Relaxed structures: Pm-3m ScRh3(111) on Fm-3m Al(111)

1 cell of ScRh3(111) on 4 of Al(111), with [01-1] along [10-1]; the film is strained by +2.2% and +2.2% in the plane and −1.3% along its normal. The learned potential PET-MAD placed the film on the substrate, for up to three pairs of terminations. DFT then relaxed up to 6 Å on each side of the interface, with the rest of the substrate held and the rest of the film rigid, and the same atoms of each slab alone.

The interface (24 Al, 18 Rh and 6 Sc atoms), relaxed in r2SCAN+rVV10:
48
Lattice="5.6254 0 0 -2.8127 4.8717 0 0 0 38.4" pbc="T T F"
Al 1.405 0.803 6.911
Al 4.217 0.803 6.911
Al -0.002 3.239 6.911
Al 2.811 3.239 6.911
Al 0.002 1.62 9.229
Al 2.814 1.62 9.229
Al -1.405 4.056 9.229
Al 1.408 4.056 9.229
Al 0 0 11.526
Al 2.813 0 11.526
Al -1.406 2.436 11.526
Al 1.406 2.436 11.526
Al 1.406 0.812 13.822
Al 4.219 0.812 13.822
Al 0 3.248 13.822
Al 2.813 3.248 13.822
Al -0.007 1.619 16.134
Al 2.808 1.626 16.113
Al -1.421 4.068 16.131
Al 1.407 4.068 16.134
Al 2.808 0.02 18.415
Al 1.412 2.431 18.411
Al 4.199 2.429 18.415
Al 5.612 0.006 18.542
Rh 1.43 0.832 20.373
Rh 4.178 0.835 20.383
Rh 2.806 3.215 20.373
Sc -0.005 3.249 20.804
Sc 5.623 0 22.634
Rh 2.81 0.04 22.755
Rh 1.439 2.415 22.753
Rh 4.182 2.415 22.755
Rh -0.007 1.61 24.919
Rh -1.429 4.071 24.923
Rh 1.413 4.07 24.919
Sc 2.809 1.624 24.966
Rh 1.402 0.812 27.145
Rh 4.216 0.812 27.144
Sc -0.003 3.248 27.145
Rh 2.809 3.248 27.145
Sc 2.806 4.87 29.327
Rh 2.808 0.024 29.362
Rh 1.422 2.424 29.362
Rh 4.196 2.424 29.36
Rh -0.004 1.621 31.479
Rh -1.412 4.063 31.476
Rh 1.405 4.064 31.479
Sc 2.809 1.626 31.552

The strained slab of Pm-3m ScRh3(111) alone (18 Rh and 6 Sc atoms), relaxed in r2SCAN+rVV10:
24
Lattice="5.6254 0 0 -2.8127 4.8717 0 0 0 25.6" pbc="T T F"
Rh 1.395 0.799 7.349
Rh 4.231 0.8 7.348
Sc 0.002 3.242 7.307
Rh 2.814 3.258 7.349
Sc 5.618 0 9.495
Rh -1.393 2.446 9.478
Rh 1.38 2.446 9.477
Rh -0.005 4.848 9.478
Rh -0.008 1.618 11.678
Sc 2.807 1.623 11.706
Rh -1.417 4.061 11.677
Rh 1.403 4.062 11.679
Rh 1.404 0.807 13.908
Rh 4.218 0.807 13.907
Sc -0.001 3.243 13.908
Rh 2.812 3.243 13.908
Rh 2.811 0.018 16.124
Rh 1.424 2.419 16.125
Rh 4.198 2.419 16.123
Sc 2.808 4.865 16.09
Rh -0.002 1.616 18.242
Rh -1.41 4.057 18.239
Rh 1.407 4.059 18.242
Sc 2.812 1.621 18.315
